Relaxed structures from a DFT study of the reaction B2H6(g) → BH3* + BH3(g) (dissociative adsorption) at the two atoms of one dimer (bare Si and bare Si) on otherwise H-covered Si0.75Ge0.25(001)-2×1, strained to the lattice of Si (−1.0%)

They can include metastable forms and reference structures, such as a clean host or a free molecule. Learned potentials proposed many of the starting structures, and made any amorphous part.

A slab (B2Ge27H52Si85), relaxed in r2SCAN+rVV10 with the first 64 atoms held:
166
Lattice="15.3748 0 0 0 15.3748 0 0 0 25" pbc="T T F"
H 1.922 0.796 6.033
H 5.766 0.796 6.033
H 9.609 0.796 6.033
H 13.453 0.758 6
H 1.922 3.047 6.033
H 5.766 3.047 6.033
H 9.609 3.047 6.033
H 13.453 3.085 6
H 1.922 4.64 6.033
H 5.766 4.64 6.033
H 9.609 4.602 6
H 13.453 4.602 6
H 1.922 6.891 6.033
H 5.766 6.891 6.033
H 9.609 6.929 6
H 13.453 6.929 6
H 1.922 8.446 6
H 5.766 8.483 6.033
H 9.609 8.483 6.033
H 13.453 8.483 6.033
H 5.766 10.735 6.033
H 9.609 10.735 6.033
H 13.453 10.735 6.033
H 1.922 10.773 6
H 1.922 12.327 6.033
H 5.766 12.327 6.033
H 9.609 12.327 6.033
H 13.453 12.327 6.033
H 1.922 14.579 6.033
H 5.766 14.579 6.033
H 9.609 14.579 6.033
H 13.453 14.579 6.033
Si 1.922 1.922 7.009
Si 5.766 1.922 7.009
Si 9.609 1.922 7.009
Ge 13.453 1.922 7.009
Si 1.922 5.766 7.009
Si 5.766 5.766 7.009
Ge 9.609 5.766 7.009
Ge 13.453 5.766 7.009
Ge 1.922 9.609 7.009
Si 5.766 9.609 7.009
Si 9.609 9.609 7.009
Si 13.453 9.609 7.009
Si 1.922 13.453 7.009
Si 5.766 13.453 7.009
Si 9.609 13.453 7.009
Si 13.453 13.453 7.009
Si 0 1.922 8.391
Ge 3.844 1.922 8.391
Si 7.687 1.922 8.391
Si 11.531 1.922 8.391
Ge 0 5.766 8.391
Si 3.844 5.766 8.391
Si 7.687 5.766 8.391
Si 11.531 5.766 8.391
Si 0 9.609 8.391
Si 3.844 9.609 8.391
Si 7.687 9.609 8.391
Si 11.531 9.609 8.391
Ge 0 13.453 8.391
Ge 3.844 13.453 8.391
Si 7.687 13.453 8.391
Si 11.531 13.453 8.391
Si 7.634 3.847 9.739
Si 11.582 3.842 9.736
Si 7.679 11.532 9.737
Si 11.55 11.532 9.738
Si 7.657 0 9.76
Ge 11.561 -0.001 9.794
Si 15.345 0.025 9.78
Si 15.347 3.819 9.777
Si 3.863 3.869 9.772
Si 0.006 7.713 9.764
Si 3.865 7.69 9.753
Ge 7.644 7.685 9.793
Ge 11.538 7.688 9.781
Si 3.861 11.506 9.766
Si 15.373 11.505 9.765
Ge 3.871 15.371 9.842
Si 9.614 11.541 11.032
Si 1.882 0.006 11.107
Si 1.916 3.844 11.063
Ge 9.611 3.842 11.053
Si 1.933 7.691 11.064
Si 9.599 7.697 11.125
Si 1.929 11.521 11.067
Si 9.575 15.373 11.085
Si 13.481 0.008 11.244
Si 13.447 3.808 11.199
Si 5.76 3.852 11.186
Si 5.72 7.688 11.217
Ge 13.491 7.715 11.24
Ge 5.781 11.542 11.22
Ge 13.458 11.534 11.219
Si 5.806 15.352 11.244
Si 1.908 1.937 12.401
Si 9.601 1.905 12.41
Si 1.906 5.765 12.386
Si 9.588 5.774 12.427
Si 1.925 9.605 12.399
Si 9.588 9.644 12.389
Si 1.921 13.442 12.395
Si 9.591 13.443 12.376
Ge 5.737 1.932 12.634
Si 13.418 1.921 12.631
Ge 5.747 5.763 12.65
Si 13.491 13.474 12.638
Ge 13.464 5.731 12.666
Ge 5.795 9.578 12.695
Si 13.466 9.623 12.688
Si 5.784 13.468 12.664
Ge 0.07 1.936 13.929
Si 11.411 1.921 13.891
Si 3.695 1.951 13.903
Si 11.409 5.734 13.923
Si 0.136 5.765 13.927
Si 3.695 5.759 13.897
Si 0.12 9.61 13.911
Si 3.719 9.581 13.91
Si 11.42 9.648 13.879
Si 0.117 13.438 13.9
Si 7.809 13.426 13.899
Si 3.743 13.456 13.874
Ge 11.442 13.453 13.897
Ge 7.79 1.903 13.958
Ge 7.805 5.871 13.998
Si 7.856 9.542 13.962
Si 10.488 7.708 14.793
Si 10.815 0.018 15.143
Si 3.124 3.857 15.144
Si 0.732 7.693 15.132
Si 3.128 7.672 15.13
Si 0.696 11.529 15.138
Si 8.383 11.51 15.128
Si 10.785 11.516 15.147
Si 0.689 15.345 15.144
Ge 3.128 0.001 15.154
Si 10.839 3.824 15.155
Si 0.726 3.87 15.176
Ge 8.406 3.865 15.245
Ge 3.139 11.529 15.157
Si 8.416 15.316 15.157
Si 8.244 7.749 15.474
H 11.376 0.016 16.526
H 11.467 3.819 16.511
H 3.697 3.858 16.522
H 0.215 7.688 16.532
H 3.671 7.662 16.52
H 13.202 8.526 16.514
H 0.141 11.527 16.524
H 7.857 11.543 16.525
H 11.354 11.497 16.528
H 0.142 15.331 16.532
H 0.176 3.887 16.565
H 3.702 11.551 16.586
H 7.882 15.291 16.55
H 3.698 15.369 16.579
H 7.896 3.832 16.694
H 12.889 6.514 16.73
H 11.267 7.781 16.676
B 12.452 7.722 16.956
B 12.904 6.451 18.059
H 12.525 7.705 18.261
H 12.052 5.718 18.435
H 14.039 6.354 18.394

A slab (B2Ge27H52Si85), relaxed in r2SCAN+rVV10 with the first 64 atoms held:
166
Lattice="15.3748 0 0 0 15.3748 0 0 0 25" pbc="T T F"
H 1.922 0.796 6.033
H 5.766 0.796 6.033
H 9.609 0.796 6.033
H 13.453 0.758 6
H 1.922 3.047 6.033
H 5.766 3.047 6.033
H 9.609 3.047 6.033
H 13.453 3.085 6
H 1.922 4.64 6.033
H 5.766 4.64 6.033
H 9.609 4.602 6
H 13.453 4.602 6
H 1.922 6.891 6.033
H 5.766 6.891 6.033
H 9.609 6.929 6
H 13.453 6.929 6
H 1.922 8.446 6
H 5.766 8.483 6.033
H 9.609 8.483 6.033
H 13.453 8.483 6.033
H 5.766 10.735 6.033
H 9.609 10.735 6.033
H 13.453 10.735 6.033
H 1.922 10.773 6
H 1.922 12.327 6.033
H 5.766 12.327 6.033
H 9.609 12.327 6.033
H 13.453 12.327 6.033
H 1.922 14.579 6.033
H 5.766 14.579 6.033
H 9.609 14.579 6.033
H 13.453 14.579 6.033
Si 1.922 1.922 7.009
Si 5.766 1.922 7.009
Si 9.609 1.922 7.009
Ge 13.453 1.922 7.009
Si 1.922 5.766 7.009
Si 5.766 5.766 7.009
Ge 9.609 5.766 7.009
Ge 13.453 5.766 7.009
Ge 1.922 9.609 7.009
Si 5.766 9.609 7.009
Si 9.609 9.609 7.009
Si 13.453 9.609 7.009
Si 1.922 13.453 7.009
Si 5.766 13.453 7.009
Si 9.609 13.453 7.009
Si 13.453 13.453 7.009
Si 0 1.922 8.391
Ge 3.844 1.922 8.391
Si 7.687 1.922 8.391
Si 11.531 1.922 8.391
Ge 0 5.766 8.391
Si 3.844 5.766 8.391
Si 7.687 5.766 8.391
Si 11.531 5.766 8.391
Si 0 9.609 8.391
Si 3.844 9.609 8.391
Si 7.687 9.609 8.391
Si 11.531 9.609 8.391
Ge 0 13.453 8.391
Ge 3.844 13.453 8.391
Si 7.687 13.453 8.391
Si 11.531 13.453 8.391
Si 7.634 3.847 9.74
Si 11.581 3.842 9.736
Si 7.679 11.531 9.738
Si 11.55 11.532 9.737
Si 7.657 0 9.759
Ge 11.561 -0.001 9.794
Si 15.345 0.025 9.78
Si 15.347 3.819 9.777
Si 3.863 3.87 9.773
Si 0.006 7.713 9.764
Si 3.866 7.69 9.753
Ge 7.645 7.685 9.794
Ge 11.538 7.688 9.781
Si -0.001 11.505 9.764
Si 3.862 11.506 9.767
Ge 3.871 15.371 9.841
Si 9.614 11.541 11.032
Si 1.882 0.006 11.107
Si 1.916 3.845 11.063
Ge 9.61 3.843 11.052
Si 1.933 7.69 11.063
Si 9.599 7.695 11.127
Si 1.93 11.521 11.066
Si 9.576 15.373 11.084
Si 13.481 0.009 11.244
Si 13.447 3.808 11.198
Si 5.76 3.855 11.188
Si 5.721 7.689 11.218
Ge 13.491 7.712 11.241
Ge 5.781 11.541 11.222
Ge 13.459 11.537 11.215
Si 5.806 15.351 11.242
Si 1.908 1.937 12.4
Si 9.601 1.906 12.409
Si 1.904 5.765 12.387
Si 9.593 5.772 12.43
Si 1.927 9.605 12.397
Si 9.588 9.644 12.391
Si 1.921 13.443 12.395
Si 9.591 13.443 12.375
Ge 5.736 1.931 12.632
Si 13.418 1.922 12.632
Si 13.491 13.475 12.637
Ge 13.463 5.727 12.667
Ge 5.746 5.767 12.654
Ge 5.795 9.577 12.699
Si 13.467 9.626 12.681
Si 5.784 13.468 12.665
Ge 0.071 1.938 13.929
Si 11.41 1.919 13.892
Si 3.695 1.951 13.901
Si 11.413 5.732 13.928
Si 0.135 5.762 13.927
Si 3.692 5.763 13.9
Si 0.119 9.615 13.904
Si 3.717 9.58 13.914
Si 11.426 9.652 13.877
Si 0.117 13.44 13.899
Si 7.81 13.426 13.899
Si 3.743 13.457 13.874
Ge 11.442 13.453 13.896
Ge 7.788 1.901 13.955
Ge 7.808 5.871 13.998
Si 7.859 9.545 13.967
Si 10.499 7.707 14.781
Si 10.814 0.017 15.143
Si 3.126 3.856 15.142
Si 0.717 7.695 15.126
Si 3.116 7.674 15.136
Si 0.695 11.53 15.136
Si 8.385 11.512 15.13
Si 10.787 11.518 15.148
Si 0.688 15.346 15.143
Ge 3.128 0.002 15.154
Si 10.831 3.821 15.154
Si 0.73 3.869 15.177
Ge 8.399 3.862 15.242
Ge 3.138 11.531 15.157
Si 8.415 15.316 15.156
Si 8.263 7.749 15.472
H 13.399 5.848 16.304
H 11.375 0.016 16.526
H 11.444 3.808 16.517
H 3.7 3.855 16.52
H 0.181 7.703 16.523
H 3.654 7.663 16.528
H 11.542 7.992 16.54
H 0.139 11.526 16.521
H 7.86 11.547 16.527
H 11.357 11.499 16.528
H 0.142 15.331 16.532
H 7.88 15.292 16.549
H 0.189 3.879 16.568
H 3.699 11.553 16.586
H 3.699 15.37 16.579
H 7.891 3.828 16.692
B 13.118 6.204 17.402
H 11.795 6.21 17.536
H 13.272 7.518 17.492
B 11.971 7.499 17.565
H 13.585 5.707 18.373
H 11.601 7.946 18.598

A slab (B2Ge27H52Si85), relaxed in r2SCAN+rVV10 with the first 64 atoms held:
166
Lattice="15.3748 0 0 0 15.3748 0 0 0 25" pbc="T T F"
H 1.922 0.796 6.033
H 5.766 0.796 6.033
H 9.609 0.796 6.033
H 13.453 0.758 6
H 1.922 3.047 6.033
H 5.766 3.047 6.033
H 9.609 3.047 6.033
H 13.453 3.085 6
H 1.922 4.64 6.033
H 5.766 4.64 6.033
H 9.609 4.602 6
H 13.453 4.602 6
H 1.922 6.891 6.033
H 5.766 6.891 6.033
H 9.609 6.929 6
H 13.453 6.929 6
H 1.922 8.446 6
H 5.766 8.483 6.033
H 9.609 8.483 6.033
H 13.453 8.483 6.033
H 5.766 10.735 6.033
H 9.609 10.735 6.033
H 13.453 10.735 6.033
H 1.922 10.773 6
H 1.922 12.327 6.033
H 5.766 12.327 6.033
H 9.609 12.327 6.033
H 13.453 12.327 6.033
H 1.922 14.579 6.033
H 5.766 14.579 6.033
H 9.609 14.579 6.033
H 13.453 14.579 6.033
Si 1.922 1.922 7.009
Si 5.766 1.922 7.009
Si 9.609 1.922 7.009
Ge 13.453 1.922 7.009
Si 1.922 5.766 7.009
Si 5.766 5.766 7.009
Ge 9.609 5.766 7.009
Ge 13.453 5.766 7.009
Ge 1.922 9.609 7.009
Si 5.766 9.609 7.009
Si 9.609 9.609 7.009
Si 13.453 9.609 7.009
Si 1.922 13.453 7.009
Si 5.766 13.453 7.009
Si 9.609 13.453 7.009
Si 13.453 13.453 7.009
Si 0 1.922 8.391
Ge 3.844 1.922 8.391
Si 7.687 1.922 8.391
Si 11.531 1.922 8.391
Ge 0 5.766 8.391
Si 3.844 5.766 8.391
Si 7.687 5.766 8.391
Si 11.531 5.766 8.391
Si 0 9.609 8.391
Si 3.844 9.609 8.391
Si 7.687 9.609 8.391
Si 11.531 9.609 8.391
Ge 0 13.453 8.391
Ge 3.844 13.453 8.391
Si 7.687 13.453 8.391
Si 11.531 13.453 8.391
Si 7.631 3.845 9.738
Si 11.578 3.841 9.736
Si 7.677 11.531 9.739
Si 11.545 11.531 9.74
Si 7.66 0 9.761
Ge 11.565 -0.001 9.793
Si 15.349 0.025 9.777
Si 15.341 3.819 9.778
Si 3.857 3.869 9.771
Si 0.003 7.713 9.765
Si 3.863 7.69 9.752
Ge 7.66 7.686 9.795
Ge 11.552 7.689 9.78
Si 3.852 11.507 9.764
Si 15.365 11.504 9.768
Ge 3.875 15.372 9.844
Ge 9.603 3.839 11.05
Si 9.608 11.535 11.038
Si 1.884 0.007 11.107
Si 9.58 -0.001 11.084
Si 1.913 3.845 11.063
Si 1.932 7.691 11.064
Si 9.615 7.692 11.128
Si 1.924 11.521 11.067
Si 13.487 0.008 11.238
Si 5.755 3.847 11.182
Si 13.442 3.815 11.201
Si 5.728 7.687 11.206
Ge 13.45 11.526 11.224
Ge 5.772 11.553 11.214
Si 5.812 15.355 11.248
Ge 13.499 7.712 11.252
Si 1.909 1.938 12.401
Si 9.61 1.906 12.411
Si 1.903 5.766 12.388
Si 9.662 5.766 12.421
Si 1.919 9.605 12.399
Si 9.663 9.636 12.399
Si 1.921 13.443 12.395
Si 9.601 13.443 12.372
Ge 5.74 1.935 12.644
Si 13.422 1.921 12.622
Ge 5.721 5.767 12.637
Si 13.495 13.475 12.629
Ge 13.439 5.726 12.679
Ge 5.76 9.579 12.678
Si 13.44 9.623 12.701
Si 5.785 13.469 12.671
Ge 0.069 1.939 13.926
Si 11.423 1.927 13.889
Si 3.693 1.952 13.905
Si 0.123 5.763 13.912
Si 3.682 5.765 13.914
Ge 7.807 5.765 13.94
Si 11.423 9.536 13.947
Si 0.105 9.613 13.898
Si 3.701 9.578 13.928
Si 7.841 9.65 13.907
Si 0.116 13.439 13.898
Si 7.82 13.44 13.897
Ge 11.452 13.45 13.891
Si 3.742 13.458 13.877
Ge 7.801 1.905 13.963
Si 11.407 5.838 13.965
Si 8.794 7.725 14.83
Si 10.834 0.018 15.137
Si 3.116 3.854 15.147
Si 10.922 3.86 15.137
Si 0.679 7.692 15.125
Si 3.076 7.673 15.145
Si 0.686 11.526 15.134
Si 8.459 11.548 15.131
Si 10.861 11.49 15.133
Si 0.685 15.347 15.141
Ge 3.125 0.003 15.156
Si 0.718 3.876 15.171
Ge 3.13 11.536 15.162
Si 8.435 15.321 15.162
Ge 8.491 3.841 15.258
Si 11.061 7.697 15.42
H 11.392 0.013 16.521
H 11.5 3.809 16.513
H 3.69 3.854 16.526
H 5.999 7.624 16.451
H 0.129 7.691 16.512
H 3.59 7.665 16.546
H 0.135 11.528 16.521
H 7.886 11.547 16.514
H 11.378 11.532 16.534
H 0.141 15.332 16.53
H 0.174 3.888 16.561
H 3.697 11.554 16.59
H 7.898 15.289 16.554
H 3.697 15.37 16.581
H 7.921 3.88 16.685
H 8.069 7.657 16.674
H 6.956 9.373 16.927
B 6.959 8.073 16.98
H 6.874 7.935 18.279
B 6.944 9.262 18.25
H 5.902 9.687 18.629
H 7.988 9.612 18.69

A slab (BGe27H49Si85), relaxed in r2SCAN+rVV10 with the first 64 atoms held:
162
Lattice="15.3748 0 0 0 15.3748 0 0 0 25" pbc="T T F"
H 1.922 0.796 6.033
H 5.766 0.796 6.033
H 9.609 0.796 6.033
H 13.453 0.758 6
H 1.922 3.047 6.033
H 5.766 3.047 6.033
H 9.609 3.047 6.033
H 13.453 3.085 6
H 1.922 4.64 6.033
H 5.766 4.64 6.033
H 9.609 4.602 6
H 13.453 4.602 6
H 1.922 6.891 6.033
H 5.766 6.891 6.033
H 9.609 6.929 6
H 13.453 6.929 6
H 1.922 8.446 6
H 5.766 8.483 6.033
H 9.609 8.483 6.033
H 13.453 8.483 6.033
H 5.766 10.735 6.033
H 9.609 10.735 6.033
H 13.453 10.735 6.033
H 1.922 10.773 6
H 1.922 12.327 6.033
H 5.766 12.327 6.033
H 9.609 12.327 6.033
H 13.453 12.327 6.033
H 1.922 14.579 6.033
H 5.766 14.579 6.033
H 9.609 14.579 6.033
H 13.453 14.579 6.033
Si 1.922 1.922 7.009
Si 5.766 1.922 7.009
Si 9.609 1.922 7.009
Ge 13.453 1.922 7.009
Si 1.922 5.766 7.009
Si 5.766 5.766 7.009
Ge 9.609 5.766 7.009
Ge 13.453 5.766 7.009
Ge 1.922 9.609 7.009
Si 5.766 9.609 7.009
Si 9.609 9.609 7.009
Si 13.453 9.609 7.009
Si 1.922 13.453 7.009
Si 5.766 13.453 7.009
Si 9.609 13.453 7.009
Si 13.453 13.453 7.009
Si 0 1.922 8.391
Ge 3.844 1.922 8.391
Si 7.687 1.922 8.391
Si 11.531 1.922 8.391
Ge 0 5.766 8.391
Si 3.844 5.766 8.391
Si 7.687 5.766 8.391
Si 11.531 5.766 8.391
Si 0 9.609 8.391
Si 3.844 9.609 8.391
Si 7.687 9.609 8.391
Si 11.531 9.609 8.391
Ge 0 13.453 8.391
Ge 3.844 13.453 8.391
Si 7.687 13.453 8.391
Si 11.531 13.453 8.391
Si 11.582 3.844 9.737
Si 7.634 3.85 9.745
Si 7.679 11.528 9.743
Si 11.549 11.531 9.739
Si 7.655 0 9.76
Ge 11.561 -0.001 9.795
Si 15.345 0.025 9.781
Si 15.352 3.817 9.774
Si 3.861 3.868 9.77
Si 0.009 7.713 9.762
Si 3.863 7.689 9.751
Ge 7.64 7.685 9.793
Ge 11.542 7.688 9.78
Si 0.002 11.506 9.763
Si 3.858 11.507 9.763
Ge 3.871 15.371 9.841
Si 9.618 11.538 11.043
Si 1.882 0.006 11.107
Si 9.575 -0.001 11.083
Si 1.918 3.843 11.064
Ge 9.616 3.847 11.064
Si 1.933 7.691 11.064
Si 9.599 7.697 11.12
Si 1.93 11.521 11.067
Si 13.481 0.008 11.246
Si 5.753 3.85 11.185
Si 13.452 3.798 11.19
Si 5.716 7.687 11.218
Ge 13.494 7.713 11.238
Ge 5.773 11.546 11.217
Ge 13.461 11.542 11.21
Si 5.804 15.353 11.244
Si 1.908 1.937 12.401
Si 9.601 1.904 12.416
Si 1.908 5.764 12.386
Si 9.587 5.791 12.445
Si 1.926 9.605 12.398
Si 9.586 9.63 12.403
Si 1.92 13.443 12.395
Si 9.589 13.445 12.379
Ge 5.734 1.931 12.636
Si 13.419 1.92 12.634
Ge 13.482 5.718 12.648
Ge 5.727 5.76 12.647
Si 13.491 13.474 12.64
Ge 5.768 9.583 12.689
Si 13.481 9.631 12.671
Si 5.781 13.469 12.666
Ge 0.071 1.937 13.929
Si 11.411 1.917 13.896
Si 3.692 1.952 13.905
Si 11.451 5.709 13.925
Si 0.14 5.761 13.921
Si 3.683 5.765 13.91
Si 0.122 9.614 13.905
Si 3.705 9.576 13.925
Si 7.825 9.579 13.948
Si 11.455 9.654 13.886
Si 0.118 13.439 13.901
Si 7.806 13.429 13.9
Ge 11.44 13.448 13.898
Si 3.74 13.455 13.877
Ge 7.787 1.905 13.96
Ge 7.778 5.843 13.993
Si 10.551 7.687 14.714
Si 10.813 0.013 15.147
Si 3.123 3.856 15.149
Si 0.699 7.693 15.132
Si 0.693 11.53 15.139
Si 8.374 11.519 15.141
Si 0.687 15.345 15.144
Ge 3.127 0.001 15.156
Si 10.832 3.816 15.166
Si 0.725 3.87 15.177
Si 3.103 7.672 15.153
Ge 3.136 11.531 15.164
Si 10.775 11.516 15.154
Si 8.413 15.318 15.159
Ge 8.4 3.86 15.259
Si 8.277 7.751 15.37
H 11.374 0.011 16.53
H 11.461 3.825 16.518
H 3.696 3.854 16.525
H 0.132 7.692 16.512
H 3.638 7.661 16.542
H 0.132 11.527 16.521
H 11.351 11.498 16.529
H 7.844 11.555 16.532
H 0.139 15.331 16.532
H 0.172 3.886 16.562
H 3.699 11.554 16.591
H 7.878 15.292 16.551
H 3.697 15.369 16.58
H 7.885 3.824 16.7
H 6.418 7.835 17.036
B 7.612 7.785 17.275
H 7.976 6.748 17.779
H 8.06 8.794 17.768

A slab (BGe27H49Si85), relaxed in r2SCAN+rVV10 with the first 64 atoms held:
162
Lattice="15.3748 0 0 0 15.3748 0 0 0 25" pbc="T T F"
H 1.922 0.796 6.033
H 5.766 0.796 6.033
H 9.609 0.796 6.033
H 13.453 0.758 6
H 1.922 3.047 6.033
H 5.766 3.047 6.033
H 9.609 3.047 6.033
H 13.453 3.085 6
H 1.922 4.64 6.033
H 5.766 4.64 6.033
H 9.609 4.602 6
H 13.453 4.602 6
H 1.922 6.891 6.033
H 5.766 6.891 6.033
H 9.609 6.929 6
H 13.453 6.929 6
H 1.922 8.446 6
H 5.766 8.483 6.033
H 9.609 8.483 6.033
H 13.453 8.483 6.033
H 5.766 10.735 6.033
H 9.609 10.735 6.033
H 13.453 10.735 6.033
H 1.922 10.773 6
H 1.922 12.327 6.033
H 5.766 12.327 6.033
H 9.609 12.327 6.033
H 13.453 12.327 6.033
H 1.922 14.579 6.033
H 5.766 14.579 6.033
H 9.609 14.579 6.033
H 13.453 14.579 6.033
Si 1.922 1.922 7.009
Si 5.766 1.922 7.009
Si 9.609 1.922 7.009
Ge 13.453 1.922 7.009
Si 1.922 5.766 7.009
Si 5.766 5.766 7.009
Ge 9.609 5.766 7.009
Ge 13.453 5.766 7.009
Ge 1.922 9.609 7.009
Si 5.766 9.609 7.009
Si 9.609 9.609 7.009
Si 13.453 9.609 7.009
Si 1.922 13.453 7.009
Si 5.766 13.453 7.009
Si 9.609 13.453 7.009
Si 13.453 13.453 7.009
Si 0 1.922 8.391
Ge 3.844 1.922 8.391
Si 7.687 1.922 8.391
Si 11.531 1.922 8.391
Ge 0 5.766 8.391
Si 3.844 5.766 8.391
Si 7.687 5.766 8.391
Si 11.531 5.766 8.391
Si 0 9.609 8.391
Si 3.844 9.609 8.391
Si 7.687 9.609 8.391
Si 11.531 9.609 8.391
Ge 0 13.453 8.391
Ge 3.844 13.453 8.391
Si 7.687 13.453 8.391
Si 11.531 13.453 8.391
Si 7.63 3.847 9.738
Si 11.576 3.847 9.744
Si 7.679 11.53 9.739
Si 11.549 11.529 9.743
Si 7.66 0 9.761
Si 15.35 0.025 9.777
Si 15.343 3.818 9.775
Si 3.851 3.867 9.768
Si 0.006 7.713 9.763
Si 3.861 7.689 9.75
Ge 7.657 7.685 9.793
Ge 11.559 7.688 9.78
Si 3.85 11.509 9.761
Si 15.369 11.505 9.765
Ge 3.876 15.371 9.845
Ge 11.566 15.373 9.794
Si 9.609 11.538 11.043
Si 1.885 0.006 11.107
Si 9.58 -0.001 11.083
Si 1.911 3.844 11.064
Ge 9.593 3.849 11.067
Si 1.932 7.691 11.064
Si 9.616 7.696 11.121
Si 1.924 11.521 11.068
Si 13.489 0.007 11.24
Si 5.75 3.836 11.173
Si 13.449 3.811 11.201
Si 5.726 7.688 11.202
Ge 13.459 11.529 11.222
Ge 5.77 11.561 11.204
Ge 13.505 7.711 11.254
Si 5.813 15.352 11.25
Si 1.909 1.937 12.401
Si 9.612 1.904 12.415
Si 1.9 5.765 12.386
Si 9.659 5.791 12.446
Si 1.918 9.605 12.399
Si 9.666 9.63 12.403
Si 1.922 13.443 12.396
Si 9.6 13.445 12.379
Ge 5.739 1.932 12.645
Si 13.427 1.919 12.625
Ge 5.705 5.755 12.618
Si 13.498 13.475 12.631
Ge 13.465 5.721 12.675
Ge 5.747 9.59 12.659
Si 13.464 9.626 12.697
Si 5.788 13.468 12.675
Ge 0.073 1.939 13.93
Si 11.426 1.923 13.89
Si 3.693 1.951 13.906
Si 0.136 5.768 13.927
Si 3.68 5.759 13.905
Si 0.119 9.607 13.912
Si 3.701 9.583 13.919
Si 11.449 9.57 13.931
Si 7.811 9.663 13.895
Si 0.12 13.437 13.901
Si 7.822 13.427 13.905
Ge 11.455 13.448 13.893
Si 3.742 13.456 13.877
Ge 7.801 1.895 13.963
Ge 7.754 5.74 13.967
Si 11.437 5.805 13.959
Si 8.729 7.722 14.735
Si 10.837 0.015 15.139
Si 3.119 3.853 15.148
Si 0.707 7.692 15.148
Si 3.11 7.673 15.139
Si 0.689 11.527 15.141
Si 8.464 11.535 15.148
Si 10.865 11.496 15.147
Si 0.687 15.345 15.143
Ge 3.127 0.001 15.157
Si 10.932 3.848 15.151
Si 0.722 3.874 15.179
Ge 3.132 11.535 15.163
Si 8.437 15.313 15.167
Ge 8.503 3.821 15.269
Si 11.023 7.697 15.322
H 11.396 0.012 16.522
H 11.509 3.795 16.524
H 3.702 3.857 16.522
H 0.174 7.691 16.538
H 3.674 7.662 16.521
H 0.139 11.531 16.526
H 7.887 11.511 16.522
H 11.393 11.541 16.538
H 0.143 15.331 16.532
H 0.177 3.884 16.567
H 3.705 11.551 16.586
H 7.9 15.289 16.559
H 3.701 15.369 16.58
H 7.923 3.868 16.687
H 12.937 7.722 16.928
B 11.75 7.726 17.207
H 11.364 6.707 17.729
H 11.366 8.759 17.703
